Relaxed structures from a DFT study of these cases:
- tetrakis(ethylmethylamido)hafnium adsorbed on a full inhibitor layer of trimethoxy(propyl)silane (bound by Si(nPr)(OMe)3 + H* → SiC5H13O2* + CH4O; 2.5 per nm²) on amorphous HfO2 with 6.7 OH per nm²
- the reaction Hf(NEtMe)4 → HfC12H32N4(H)* (in which the surface's O-H bond parts, with what it took from the surface in brackets; Hf(NEtMe)4 = tetrakis(ethylmethylamido)hafnium) at a full inhibitor layer of trimethoxy(propyl)silane (bound by Si(nPr)(OMe)3 + H* → SiC5H13O2* + CH4O; 2.5 per nm²) on amorphous HfO2 with 6.7 OH per nm²
- the reaction [C5H13O2Si]* + Hf(NEtMe)4 → NEtMe* + [C5H13O2Si]Hf(NEtMe)3* (Hf(NEtMe)4 = tetrakis(ethylmethylamido)hafnium) at a full inhibitor layer of trimethoxy(propyl)silane (bound by Si(nPr)(OMe)3 + H* → SiC5H13O2* + CH4O; 2.5 per nm²) on amorphous HfO2 with 6.7 OH per nm²
- the reaction O-H* + Hf(NEtMe)4 → O-Hf(NEtMe)3* + HNEtMe (Hf(NEtMe)4 = tetrakis(ethylmethylamido)hafnium) at a full inhibitor layer of trimethoxy(propyl)silane (bound by Si(nPr)(OMe)3 + H* → SiC5H13O2* + CH4O; 2.5 per nm²) on amorphous HfO2 with 6.7 OH per nm²
- tetrakis(ethylmethylamido)hafnium adsorbed on a full inhibitor layer of trimethoxy(propyl)silane (bound by Si(nPr)(OMe)3 + H* → SiC5H13O2* + CH4O; 2.5 per nm²), less one molecule per cell, on amorphous HfO2 with 6.7 OH per nm²
- the reaction Hf(NEtMe)4 → HfC12H32N4(H)* (in which the surface's O-H bond parts, with what it took from the surface in brackets; Hf(NEtMe)4 = tetrakis(ethylmethylamido)hafnium) at a full inhibitor layer of trimethoxy(propyl)silane (bound by Si(nPr)(OMe)3 + H* → SiC5H13O2* + CH4O; 2.5 per nm²), less one molecule per cell, on amorphous HfO2 with 6.7 OH per nm²
- the reaction O-H* + Hf(NEtMe)4 → O-Hf(NEtMe)3* + HNEtMe (Hf(NEtMe)4 = tetrakis(ethylmethylamido)hafnium) at a full inhibitor layer of trimethoxy(propyl)silane (bound by Si(nPr)(OMe)3 + H* → SiC5H13O2* + CH4O; 2.5 per nm²), less one molecule per cell, on amorphous HfO2 with 6.7 OH per nm²
- the reaction O-[C5H13O2Si]* + Hf(NEtMe)4 → O-Hf(NEtMe)3* + [C5H13O2Si]NEtMe* (Hf(NEtMe)4 = tetrakis(ethylmethylamido)hafnium) at a full inhibitor layer of trimethoxy(propyl)silane (bound by Si(nPr)(OMe)3 + H* → SiC5H13O2* + CH4O; 2.5 per nm²), less one molecule per cell, on amorphous HfO2 with 6.7 OH per nm²

They can include metastable forms and reference structures, such as a clean host or a free molecule. Learned potentials proposed many of the starting structures, and made any amorphous part.

A slab (C22H70Hf29N4O67Si2), relaxed in r2SCAN+rVV10 with the first 49 atoms held:
194
Lattice="11.0452 0 0 -0.3012 10.8186 0 0 0 35" pbc="T T F"
H 3.936 6.808 6
O 4.147 7.473 6.655
H 0.503 1.544 7.021
H 2.618 3.776 7.005
O 1.034 0.885 7.479
O 1.971 3.436 7.627
H 6.892 8.544 7.691
O 1.544 9.102 7.869
O 9.528 8.735 8.066
Hf 3.057 7.979 8.209
H 4.377 10.627 8.22
O 2.018 6.307 8.3
O 4.565 9.685 8.311
O 6.901 8.257 8.61
Hf -0.088 9.996 8.559
O 10.165 4.413 8.75
Hf 2.333 1.742 8.914
O 4.261 1.958 8.916
Hf 1.026 4.792 8.981
H 6.879 6.044 8.958
O 9.872 0.572 9.287
O 6.962 5.309 9.578
O 7.571 2.533 9.751
Hf 8.725 8.243 9.782
O 1.72 0.124 9.932
Hf 5.617 9.168 10.042
O 1.548 3.061 10.13
Hf 8.717 4.309 10.109
O 3.958 7.954 10.117
Hf 5.618 2.347 10.356
O 9.403 6.454 10.389
O 10.53 9.066 10.431
O 5.564 0.263 10.567
Hf 8.797 1.012 10.78
O 7.66 9.826 10.836
O 0.983 5.385 10.872
O 5.046 4.194 10.951
O 6.887 7.56 10.973
O 9.74 2.813 11.216
Hf 6.206 5.764 11.69
O 1.466 8.172 11.661
Hf 0.733 10.249 11.7
Hf -0.152 6.857 11.828
Hf 0.517 3.438 11.92
O 7.726 4.499 11.956
O 4.279 2.079 12.061
O 6.846 1.814 12.203
Hf 3.387 7.977 12.179
O 5.192 9.052 12.168
O 9.957 0.164 12.265
O 0.987 1.474 12.345
O 4.181 6.12 12.328
O 10.29 5.03 12.578
O 2.812 10.182 12.561
Hf 5.138 0.3 12.652
Hf 7.384 8.696 12.741
Hf 4.022 4 12.769
O 9.412 8.1 12.763
O 2.083 3.861 13.146
O 6.794 6.872 13.461
O 6.673 10.457 13.499
Hf 7.485 3.146 13.599
O 5.775 4.246 13.592
O 0.463 9.918 13.723
O 0.379 6.862 13.905
Hf 10.789 1.071 13.989
O -0.072 3.162 14.221
O 8.859 1.737 14.26
O 3.021 8.126 14.254
O 4.428 0.206 14.582
Hf 10.232 5.163 14.559
Hf 10.166 8.589 14.714
Hf 2.259 10.066 14.745
O 8.286 4.719 14.763
H 5.715 5.002 14.791
O 7.977 8.772 14.818
O 3.205 5.199 14.93
Hf 7.918 0.137 15.13
O 1.549 1.234 15.111
O 6.585 1.895 15.145
Hf 1.882 3.313 15.135
O 3.886 2.821 15.222
Hf 7.424 6.725 15.405
Hf 1.958 6.795 15.424
O 9.636 10.524 15.387
O 9.485 6.857 15.631
O 5.765 5.504 15.684
O 0.745 5.033 15.836
O 0.956 8.614 15.846
Hf 4.965 1.405 16.139
Hf 4.155 4.901 16.75
O 6.378 7.912 16.706
O 2.957 10.499 16.733
O 6.276 10.682 16.703
H 6.18 9.702 16.828
H 8.598 3.611 17.134
O 2.423 3.641 17.225
H 9.774 4.962 17.164
O 2.892 6.469 17.176
H 5.692 7.417 17.174
H 10.383 2.047 17.282
H -0.091 10.594 17.331
O 5.204 3.134 17.431
H 1.727 4.262 17.479
O 7.816 5.488 17.526
C 8.881 4.543 17.627
H 10.756 6.935 17.942
H 9.129 0.998 17.962
H 4.469 8.966 18.013
C 10.133 1.404 18.132
H 1.664 1.822 18.146
H 5.734 3.214 18.234
H 0.476 8.495 18.171
C 0.131 0.306 18.282
Si 2.7 10.759 18.283
O 5.275 5.806 18.359
O 4.411 0.803 18.509
H 8.275 8.353 18.538
H 2.026 6.902 18.634
C 1.486 0.89 18.7
H 9.129 4.34 18.673
C 0.14 7.605 18.696
H 0.667 5.067 18.766
Si 6.775 5.591 18.839
H 10.093 2.038 19.024
H 3.924 7.61 18.967
H 6.651 8.556 19.043
C 4.099 8.684 18.998
H 10.542 10.397 19.029
O 2.849 9.39 19.278
H 6.168 1.374 19.364
N 1.288 6.969 19.384
H 10.397 7.861 19.407
C 7.634 8.291 19.422
O 6.785 4.121 19.621
C 5.137 1.176 19.663
H 3.069 4.983 19.704
C 0.979 5.552 19.698
H 1.464 1.168 19.756
H 4.821 8.949 19.769
C 7.624 6.844 19.941
H 8.657 6.479 20.021
H 7.948 10.344 20.03
H 4.716 2.077 20.118
H 8.304 2.863 20.238
C 2.17 4.845 20.311
H 5.147 0.363 20.393
H 1.98 3.772 20.378
H 0.12 5.521 20.37
C 8.057 9.338 20.445
C 7.629 3.627 20.637
H 9.1 9.229 20.748
H 4.541 6.69 20.772
H 10.367 0.718 20.973
H 7.231 6.803 20.961
H 8.233 4.418 21.095
Hf 1.927 8.29 21.187
H 2.363 5.221 21.319
H 7.017 3.169 21.42
H 10.04 7.477 21.354
H 7.449 9.281 21.354
H 2.343 1.264 21.467
H 3.229 10.794 21.617
H 5.655 7.675 21.697
C 4.733 7.081 21.775
N 1.248 10.119 21.822
C 2.564 0.324 21.99
C 10.636 0.855 22.021
H 0.193 1.762 22.104
N 3.655 7.978 22.167
H 5.812 5.302 22.315
H 10.071 5.961 22.256
C 10.379 7.02 22.283
N 0.766 7.159 22.444
H 10.406 9.588 22.518
C 0.033 10.448 22.548
H 9.718 1.013 22.592
C 4.986 5.899 22.707
H 4.111 5.251 22.773
H 2.7 0.576 23.055
H 9.805 7.496 23.09
C 3.932 8.662 23.418
H 4.868 9.237 23.362
H 2.301 6.412 23.631
H 0.275 10.612 23.614
H 0.829 5.445 23.653
H 5.256 6.214 23.716
C 1.214 6.48 23.654
H 3.124 9.351 23.668
H 4.024 7.962 24.257
C 0.791 7.168 24.951
H 1.165 8.193 24.974
H 10.752 7.202 25.064
H 1.195 6.633 25.813

A slab (C22H70Hf29N4O67Si2), relaxed in r2SCAN+rVV10 with the first 49 atoms held:
194
Lattice="11.0452 0 0 -0.3012 10.8186 0 0 0 35" pbc="T T F"
H 3.936 6.808 6
O 4.147 7.473 6.655
H 0.503 1.544 7.021
H 2.618 3.776 7.005
O 1.034 0.885 7.479
O 1.971 3.436 7.627
H 6.892 8.544 7.691
O 1.544 9.102 7.869
O 9.528 8.735 8.066
Hf 3.057 7.979 8.209
H 4.377 10.627 8.22
O 2.018 6.307 8.3
O 4.565 9.685 8.311
O 6.901 8.257 8.61
Hf -0.088 9.996 8.559
O 10.165 4.413 8.75
Hf 2.333 1.742 8.914
O 4.261 1.958 8.916
Hf 1.026 4.792 8.981
H 6.879 6.044 8.958
O 9.872 0.572 9.287
O 6.962 5.309 9.578
O 7.571 2.533 9.751
Hf 8.725 8.243 9.782
O 1.72 0.124 9.932
Hf 5.617 9.168 10.042
O 1.548 3.061 10.13
Hf 8.717 4.309 10.109
O 3.958 7.954 10.117
Hf 5.618 2.347 10.356
O 9.403 6.454 10.389
O 10.53 9.066 10.431
O 5.564 0.263 10.567
Hf 8.797 1.012 10.78
O 7.66 9.826 10.836
O 0.983 5.385 10.872
O 5.046 4.194 10.951
O 6.887 7.56 10.973
O 9.74 2.813 11.216
Hf 6.206 5.764 11.69
O 1.466 8.172 11.661
Hf 0.733 10.249 11.7
Hf -0.152 6.857 11.828
Hf 0.517 3.438 11.92
O 7.726 4.499 11.956
O 4.279 2.079 12.061
O 6.846 1.814 12.203
Hf 3.387 7.977 12.179
O 5.192 9.052 12.168
O 9.956 0.165 12.266
O 0.986 1.475 12.344
O 4.181 6.12 12.327
O 10.29 5.032 12.578
O 2.811 10.182 12.562
Hf 5.14 0.299 12.653
Hf 7.386 8.696 12.741
Hf 4.022 3.998 12.769
O 9.413 8.101 12.765
O 2.082 3.867 13.145
O 6.794 6.874 13.463
O 6.677 10.457 13.497
Hf 7.483 3.146 13.6
O 5.775 4.249 13.593
O 0.461 9.917 13.723
O 0.38 6.862 13.908
Hf 10.788 1.071 13.989
O -0.071 3.162 14.219
O 8.859 1.74 14.264
O 3.022 8.123 14.255
O 4.434 0.193 14.58
Hf 10.232 5.163 14.559
Hf 10.167 8.59 14.717
Hf 2.258 10.066 14.744
O 8.284 4.722 14.762
H 5.712 5.01 14.793
O 7.979 8.772 14.82
O 3.208 5.198 14.934
Hf 7.919 0.139 15.13
O 1.546 1.234 15.107
O 6.582 1.894 15.142
Hf 1.883 3.311 15.133
O 3.883 2.808 15.21
Hf 7.428 6.727 15.407
Hf 1.958 6.792 15.424
O 9.637 10.526 15.39
O 9.489 6.857 15.635
O 5.765 5.508 15.688
O 0.745 5.03 15.835
O 0.962 8.616 15.847
Hf 4.959 1.401 16.135
O 6.394 7.91 16.72
O 2.953 10.53 16.727
O 6.281 10.682 16.705
Hf 4.156 4.902 16.756
H 6.194 9.702 16.834
H 8.512 3.587 17.102
H 9.747 4.885 17.137
O 2.423 3.636 17.222
O 2.883 6.458 17.183
H 5.698 7.419 17.177
H 10.437 2.117 17.323
H -0.075 10.648 17.328
O 5.202 3.13 17.426
H 1.726 4.254 17.48
O 7.822 5.492 17.538
C 8.843 4.497 17.606
H 10.686 7.074 17.944
H 9.16 1.075 17.97
H 4.499 9.041 17.962
C 10.169 1.458 18.157
H 1.699 1.84 18.223
H 5.73 3.208 18.231
H 0.581 8.534 18.186
C 0.146 0.34 18.29
Si 2.71 10.758 18.286
O 5.274 5.792 18.358
O 4.424 0.8 18.512
H 9.097 4.268 18.645
H 0.45 5.115 18.622
H 1.975 6.8 18.628
H 8.318 8.332 18.558
C 1.507 0.888 18.738
C 0.155 7.678 18.702
Si 6.774 5.593 18.845
H 3.966 7.624 18.836
C 4.129 8.694 18.926
H 6.696 8.594 19.046
H 10.535 10.419 19.015
H 10.134 2.073 19.063
O 2.867 9.366 19.24
H 6.2 1.348 19.343
N 1.23 6.902 19.368
H 10.455 8.006 19.432
C 7.666 8.295 19.436
O 6.791 4.123 19.627
C 0.738 5.518 19.601
C 5.17 1.16 19.656
H 2.678 4.556 19.742
H 4.843 8.931 19.714
H 1.489 1.119 19.805
C 7.606 6.852 19.961
H 8.076 10.331 20.05
H 4.765 2.062 20.123
H 8.631 6.472 20.072
H 10.864 5.579 20.187
H 8.288 2.847 20.257
H 1.326 3.586 20.304
C 1.73 4.602 20.285
H 5.183 0.343 20.382
C 8.113 9.321 20.468
C 7.637 3.637 20.646
H 3.625 6.355 20.574
H 5.202 7.015 20.808
H 9.136 9.151 20.812
H 10.483 0.675 21.006
H 7.188 6.83 20.975
H 8.264 4.425 21.076
Hf 1.957 8.224 21.154
H 1.912 4.92 21.312
H 7.026 3.214 21.45
C 4.311 6.707 21.362
H 10.07 7.309 21.4
H 7.471 9.299 21.355
H 2.45 1.183 21.518
H 5.049 4.716 21.613
H 3.319 10.695 21.611
N 1.338 10.042 21.865
C 2.671 0.231 22.02
N 3.721 7.868 22.019
C 10.745 0.805 22.056
H 0.309 1.707 22.15
C 4.66 5.517 22.245
C 10.452 6.905 22.338
H 10.186 5.835 22.368
N 0.834 7.108 22.458
H 9.824 0.97 22.621
H 5.544 8.731 22.633
H 10.492 9.536 22.557
C 0.127 10.39 22.588
H 3.791 5.138 22.785
H 5.432 5.773 22.974
C 4.551 8.472 23.03
H 2.838 0.46 23.086
H 9.883 7.396 23.142
H 4.087 9.384 23.407
H 2.369 6.453 23.713
H 0.368 10.553 23.652
C 1.301 6.668 23.771
H 4.707 7.806 23.889
H 0.797 5.726 24.04
H 1.643 8.61 24.645
C 1.079 7.702 24.873
H 0.027 7.976 24.968
H 1.414 7.319 25.84

A slab (C10H38Hf28O67Si2), relaxed in r2SCAN+rVV10 with the first 49 atoms held:
145
Lattice="11.0452 0 0 -0.3012 10.8186 0 0 0 30" pbc="T T F"
H 3.936 6.808 6
O 4.147 7.473 6.655
H 0.503 1.544 7.021
H 2.618 3.776 7.005
O 1.034 0.885 7.479
O 1.971 3.436 7.627
H 6.892 8.544 7.691
O 1.544 9.102 7.87
O 9.528 8.735 8.066
Hf 3.057 7.979 8.209
H 4.377 10.627 8.22
O 2.018 6.307 8.3
O 4.565 9.685 8.312
O 6.901 8.257 8.61
Hf -0.088 9.996 8.559
O 10.165 4.413 8.75
Hf 2.333 1.742 8.914
O 4.261 1.958 8.916
Hf 1.026 4.792 8.981
H 6.879 6.044 8.958
O 9.872 0.572 9.287
O 6.962 5.309 9.578
O 7.571 2.533 9.751
Hf 8.725 8.243 9.782
O 1.72 0.124 9.932
Hf 5.617 9.168 10.042
O 1.548 3.061 10.13
Hf 8.717 4.309 10.109
O 3.958 7.954 10.117
Hf 5.618 2.347 10.356
O 9.403 6.454 10.389
O 10.53 9.066 10.431
O 5.564 0.263 10.567
Hf 8.797 1.012 10.78
O 7.66 9.826 10.836
O 0.983 5.385 10.872
O 5.046 4.194 10.951
O 6.887 7.56 10.973
O 9.74 2.813 11.216
Hf 6.206 5.764 11.69
O 1.466 8.172 11.661
Hf 0.733 10.249 11.7
Hf -0.152 6.857 11.828
Hf 0.517 3.438 11.92
O 7.726 4.499 11.956
O 4.279 2.079 12.061
O 6.846 1.814 12.203
Hf 3.387 7.977 12.179
O 5.192 9.052 12.168
O 9.957 0.161 12.266
O 0.98 1.474 12.336
O 4.173 6.115 12.328
Hf 5.155 0.307 12.648
O 10.291 5.029 12.587
O 2.808 10.178 12.557
Hf 4.009 4.007 12.744
Hf 7.385 8.69 12.746
O 9.416 8.108 12.767
O 2.085 3.839 13.17
O 6.784 6.867 13.484
O 6.68 10.454 13.488
Hf 7.466 3.131 13.629
O 5.748 4.232 13.601
O 0.458 9.91 13.723
O 0.395 6.857 13.893
Hf 10.792 1.072 13.988
O 8.86 1.737 14.243
O -0.07 3.155 14.244
O 3.02 8.111 14.238
O 4.417 0.241 14.55
Hf 10.205 5.144 14.568
Hf 10.16 8.603 14.722
Hf 2.264 10.094 14.726
O 8.28 4.673 14.825
H 5.753 4.964 14.823
O 7.973 8.786 14.826
O 3.187 5.164 14.987
Hf 7.925 0.137 15.124
O 1.569 1.222 15.083
O 6.577 1.874 15.158
Hf 1.872 3.319 15.186
Hf 1.92 6.796 15.349
O 3.88 2.826 15.408
Hf 7.392 6.752 15.447
O 9.647 10.533 15.399
O 9.454 6.858 15.572
O 5.819 5.411 15.746
O 0.728 5.059 15.83
O 0.97 8.582 15.847
Hf 4.982 1.296 16.204
O 6.269 7.982 16.64
O 3.018 10.504 16.676
O 6.29 10.632 16.667
Hf 4.204 4.695 16.755
H 6.179 9.638 16.789
O 2.975 6.484 17.154
H 5.629 7.529 17.202
O 2.345 3.67 17.292
H 0.515 0.282 17.386
H 8.143 3.355 17.445
O 5.181 2.97 17.519
H 1.678 4.291 17.609
H 9.862 5.35 17.594
O 7.866 5.927 17.717
H 3.227 7.197 17.758
H 9.589 7.01 18.139
C 9.224 5.987 18.203
H 9.673 9.401 18.207
H 5.726 3.108 18.307
O 5.244 5.577 18.337
H 0.267 8.763 18.258
Si 2.977 10.373 18.27
C 0.449 0.098 18.461
O 4.623 0.514 18.51
C 8.107 3.087 18.506
H 7.825 2.035 18.592
C 10.647 9.515 18.692
O 3.314 8.839 18.767
H 10.783 0.831 18.858
H 9.098 3.216 18.95
Si 6.736 5.448 18.878
C 1.822 0.343 19.108
H 2.054 1.414 19.055
O 7.141 3.869 19.215
H 9.272 5.649 19.241
H 6.467 0.173 19.34
H 7.707 8.243 19.415
C 5.49 0.565 19.631
H 5.987 8.259 19.684
H 10.516 9.304 19.759
H 5.592 1.598 19.969
C 2.957 8.274 20.027
H 3.38 7.269 20.067
H 1.871 8.213 20.133
H 1.794 0.091 20.176
C 6.94 7.983 20.151
C 6.965 6.471 20.413
H 4.802 10.779 20.454
H 7.892 6.202 20.93
H 3.365 8.857 20.858
H 6.157 6.202 21.105
H 7.182 9.868 21.221
C 7.156 8.795 21.422
H 8.103 8.524 21.895
H 6.362 8.606 22.149

A slab (C10H38Hf28O67Si2), relaxed in r2SCAN+rVV10 with the first 49 atoms held:
145
Lattice="11.0452 0 0 -0.3012 10.8186 0 0 0 30" pbc="T T F"
H 3.936 6.808 6
O 4.147 7.473 6.655
H 0.503 1.544 7.021
H 2.618 3.776 7.005
O 1.034 0.885 7.479
O 1.971 3.436 7.627
H 6.892 8.544 7.691
O 1.544 9.102 7.87
O 9.528 8.735 8.066
Hf 3.057 7.979 8.209
H 4.377 10.627 8.22
O 2.018 6.307 8.3
O 4.565 9.685 8.312
O 6.901 8.257 8.61
Hf -0.088 9.996 8.559
O 10.165 4.413 8.75
Hf 2.333 1.742 8.914
O 4.261 1.958 8.916
Hf 1.026 4.792 8.981
H 6.879 6.044 8.958
O 9.872 0.572 9.287
O 6.962 5.309 9.578
O 7.571 2.533 9.751
Hf 8.725 8.243 9.782
O 1.72 0.124 9.932
Hf 5.617 9.168 10.042
O 1.548 3.061 10.13
Hf 8.717 4.309 10.109
O 3.958 7.954 10.117
Hf 5.618 2.347 10.356
O 9.403 6.454 10.389
O 10.53 9.066 10.431
O 5.564 0.263 10.567
Hf 8.797 1.012 10.78
O 7.66 9.826 10.836
O 0.983 5.385 10.872
O 5.046 4.194 10.951
O 6.887 7.56 10.973
O 9.74 2.813 11.216
Hf 6.206 5.764 11.69
O 1.466 8.172 11.661
Hf 0.733 10.249 11.7
Hf -0.152 6.857 11.828
Hf 0.517 3.438 11.92
O 7.726 4.499 11.956
O 4.279 2.079 12.061
O 6.846 1.814 12.203
Hf 3.387 7.977 12.179
O 5.192 9.052 12.168
O 9.964 0.164 12.26
O 0.982 1.479 12.337
O 4.172 6.117 12.331
Hf 5.163 0.306 12.647
O 10.297 5.031 12.595
O 2.81 10.18 12.556
Hf 4.001 4.008 12.724
O 9.413 8.097 12.773
Hf 7.389 8.682 12.751
O 2.083 3.835 13.18
O 6.785 6.854 13.476
O 6.689 10.448 13.488
Hf 7.459 3.127 13.634
O 5.728 4.209 13.601
O 0.46 9.908 13.725
O 0.394 6.863 13.901
Hf 10.795 1.077 13.99
O 8.859 1.739 14.24
O 3.023 8.112 14.239
O -0.07 3.162 14.267
O 4.421 0.252 14.544
Hf 10.205 5.15 14.578
Hf 10.162 8.596 14.736
Hf 2.266 10.105 14.722
O 8.266 4.69 14.802
H 5.717 4.93 14.831
O 7.98 8.775 14.836
O 3.181 5.146 15.02
Hf 7.927 0.134 15.125
O 1.574 1.229 15.075
O 6.575 1.864 15.159
Hf 1.875 3.341 15.207
Hf 7.38 6.728 15.439
Hf 1.927 6.802 15.356
O 9.646 10.534 15.389
O 3.872 2.811 15.502
O 9.45 6.853 15.59
O 0.729 5.076 15.845
O 5.803 5.372 15.751
O 0.971 8.585 15.865
Hf 4.986 1.269 16.22
O 6.093 7.947 16.475
H 5.205 7.596 16.607
H 6.127 9.619 16.742
O 3.028 10.531 16.662
O 6.279 10.606 16.656
Hf 4.219 4.671 16.802
H 0.481 0.294 17.149
O 3.064 6.547 17.11
O 2.334 3.696 17.33
H 8.533 4.103 17.371
H 9.702 5.45 17.479
O 5.223 2.926 17.578
H 1.665 4.314 17.647
O 7.727 5.992 17.698
H 3.243 7.16 17.835
C 8.785 5.031 17.892
H 9.361 1.057 18.106
C 0.35 0.303 18.231
H 8.07 8.755 18.231
H 10.597 2.317 18.26
Si 2.822 10.449 18.256
H 5.736 3.036 18.38
O 5.151 5.535 18.418
H 10.759 10.114 18.494
O 4.577 0.377 18.579
C 10.31 1.312 18.588
H 1.961 1.662 18.691
H 1.014 8.002 18.68
C 1.696 0.617 18.902
Si 6.528 6.184 18.901
H 5.657 8.459 18.919
O 2.871 8.924 18.866
H 8.926 4.84 18.955
C 7.773 8.757 19.286
C 6.472 7.962 19.451
C 1.736 8.28 19.452
H 7.592 9.807 19.543
H 6.199 0.919 19.69
H 10.136 1.353 19.667
C 5.15 0.655 19.843
H 7.375 3.338 19.763
H 9.2 7.21 19.836
H 1.618 0.534 19.994
H 2.09 7.381 19.958
C 8.913 8.219 20.142
H 9.797 8.856 20.068
O 7.092 5.353 20.216
H 1.249 8.927 20.184
H 4.633 1.487 20.331
H 5.757 3.776 20.39
C 6.829 3.992 20.461
H 6.189 7.946 20.511
H 4.807 10.589 20.483
H 8.62 8.166 21.194
H 7.165 3.748 21.471

A slab (C22H70Hf29N4O67Si2), relaxed in r2SCAN+rVV10 with the first 49 atoms held:
194
Lattice="11.0452 0 0 -0.3012 10.8186 0 0 0 35" pbc="T T F"
H 3.936 6.808 6
O 4.147 7.473 6.655
H 0.503 1.544 7.021
H 2.618 3.776 7.005
O 1.034 0.885 7.479
O 1.971 3.436 7.627
H 6.892 8.544 7.691
O 1.544 9.102 7.869
O 9.528 8.735 8.066
Hf 3.057 7.979 8.209
H 4.377 10.627 8.22
O 2.018 6.307 8.3
O 4.565 9.685 8.311
O 6.901 8.257 8.61
Hf -0.088 9.996 8.559
O 10.165 4.413 8.75
Hf 2.333 1.742 8.914
O 4.261 1.958 8.916
Hf 1.026 4.792 8.981
H 6.879 6.044 8.958
O 9.872 0.572 9.287
O 6.962 5.309 9.578
O 7.571 2.533 9.751
Hf 8.725 8.243 9.782
O 1.72 0.124 9.932
Hf 5.617 9.168 10.042
O 1.548 3.061 10.13
Hf 8.717 4.309 10.109
O 3.958 7.954 10.117
Hf 5.618 2.347 10.356
O 9.403 6.454 10.389
O 10.53 9.066 10.431
O 5.564 0.263 10.567
Hf 8.797 1.012 10.78
O 7.66 9.826 10.836
O 0.983 5.385 10.872
O 5.046 4.194 10.951
O 6.887 7.56 10.973
O 9.74 2.813 11.216
Hf 6.206 5.764 11.69
O 1.466 8.172 11.661
Hf 0.733 10.249 11.7
Hf -0.152 6.857 11.828
Hf 0.517 3.438 11.92
O 7.726 4.499 11.956
O 4.279 2.079 12.061
O 6.846 1.814 12.203
Hf 3.387 7.977 12.179
O 5.192 9.052 12.168
O 9.967 0.153 12.257
O 0.976 1.479 12.332
O 4.176 6.11 12.337
O 10.306 5.026 12.608
O 2.817 10.178 12.562
Hf 5.144 0.304 12.658
Hf 4.013 4.019 12.738
Hf 7.394 8.7 12.728
O 9.409 8.075 12.767
O 2.098 3.817 13.188
O 6.73 6.868 13.458
O 6.694 10.452 13.455
Hf 7.442 3.117 13.626
O 5.701 4.174 13.699
O 0.466 9.887 13.722
O 0.386 6.862 13.914
Hf 10.808 1.07 13.989
O 8.872 1.742 14.214
O 3.035 8.09 14.227
O -0.065 3.159 14.298
O 4.431 0.245 14.567
Hf 10.215 5.153 14.596
Hf 10.182 8.567 14.739
Hf 2.268 10.104 14.745
O 8.246 4.713 14.78
O 7.977 8.76 14.795
O 1.59 1.203 15.046
Hf 7.951 0.117 15.088
O 6.59 1.823 15.124
H 5.731 4.85 15.138
O 3.212 5.053 15.098
Hf 1.873 3.346 15.236
Hf 7.367 6.695 15.342
Hf 1.997 6.77 15.379
O 9.661 10.518 15.378
O 9.41 6.836 15.635
O 3.799 2.718 15.758
O 0.753 5.099 15.828
O 0.981 8.543 15.863
O 5.832 5.356 16.006
Hf 5.051 1.237 16.267
H 8.437 2.772 16.387
O 6.31 7.861 16.644
O 6.362 10.555 16.637
O 3.016 10.478 16.689
H 6.263 9.57 16.777
H 5.472 7.478 16.927
Hf 4.173 4.511 17.012
O 3.206 6.582 17.091
H 9.926 3.27 17.223
H 0.775 0.967 17.274
C 8.896 2.925 17.358
O 2.201 3.653 17.369
O 5.534 2.935 17.511
H 1.518 4.249 17.7
H 6.398 3.25 17.829
H 8.921 1.977 17.912
H 3.224 7.174 17.855
H -0.037 7.085 17.956
H 8.706 7.85 18.04
H 9.629 10.35 17.958
O 8.118 3.895 18.058
H 0.083 9.457 18.068
C 0.614 0.77 18.338
Si 2.965 10.482 18.291
O 4.729 0.466 18.426
O 10.253 5.244 18.509
C 10.576 10.3 18.496
H 0.035 1.614 18.728
H 1.134 5.945 18.652
C 0.107 6.313 18.717
H 6.858 6.337 18.748
O 3.09 8.979 18.939
H 7.875 9.922 18.949
H 2.404 1.737 19.017
O 4.323 4.916 19.006
H 6.486 8.847 18.953
C 1.964 0.734 19.057
C 8.389 7.821 19.087
H 6.599 0.663 19.214
Si 8.783 4.922 19.166
C 7.746 6.459 19.384
C 7.477 9.003 19.378
H 10.363 10.089 19.549
C 5.566 0.7 19.557
H -0.009 6.76 19.709
H 9.303 7.94 19.674
H 8.159 2.276 19.789
H 1.662 3.775 19.769
H 1.261 8.657 19.891
H 5.356 1.676 19.995
H 1.823 0.495 20.118
C 2.332 8.545 20.07
H 2.552 7.491 20.246
H 5.114 10.727 20.295
H 7.356 6.444 20.409
H 5.095 7.8 20.442
H 7.369 9.164 20.453
N 8.83 4.046 20.638
H 0.338 4.611 20.565
C 1.269 4.071 20.746
H 10.375 1.695 20.802
C 8.425 2.653 20.775
Hf 4.205 4.812 20.95
H 2.603 9.112 20.965
H 3.018 2.188 21.088
H 0.999 3.15 21.286
C 9.466 1.734 21.405
H 7.505 2.616 21.369
H 9.065 0.72 21.483
N 2.245 4.848 21.481
C 5.221 7.734 21.524
H 9.121 5.8 21.753
H 6.241 8.058 21.754
H 4.038 1.027 21.911
N 4.737 3.044 21.944
C 9.065 4.718 21.897
C 3.669 2.062 21.954
N 4.952 6.395 21.995
H 0.305 6.694 21.969
H 4.539 8.463 21.993
H 9.739 2.058 22.412
H 9.998 4.408 22.38
H 6.622 1.129 22.455
H 1.805 7.429 22.547
H 8.247 4.522 22.602
C 1.068 6.65 22.75
C 1.746 5.283 22.775
H 3.032 2.147 22.852
C 5.571 2.922 23.127
H 6.379 3.658 23.059
H 1.043 4.529 23.161
C 6.171 1.533 23.364
C 4.963 6.319 23.45
H 2.564 5.319 23.502
H 5.415 0.824 23.705
H 7.095 6.017 23.68
H 0.589 6.874 23.707
H 4.674 5.307 23.753
H 4.197 6.998 23.863
H 6.586 7.689 23.941
H 4.998 3.18 24.041
H 6.944 1.584 24.134
C 6.306 6.646 24.096
H 6.259 6.473 25.173
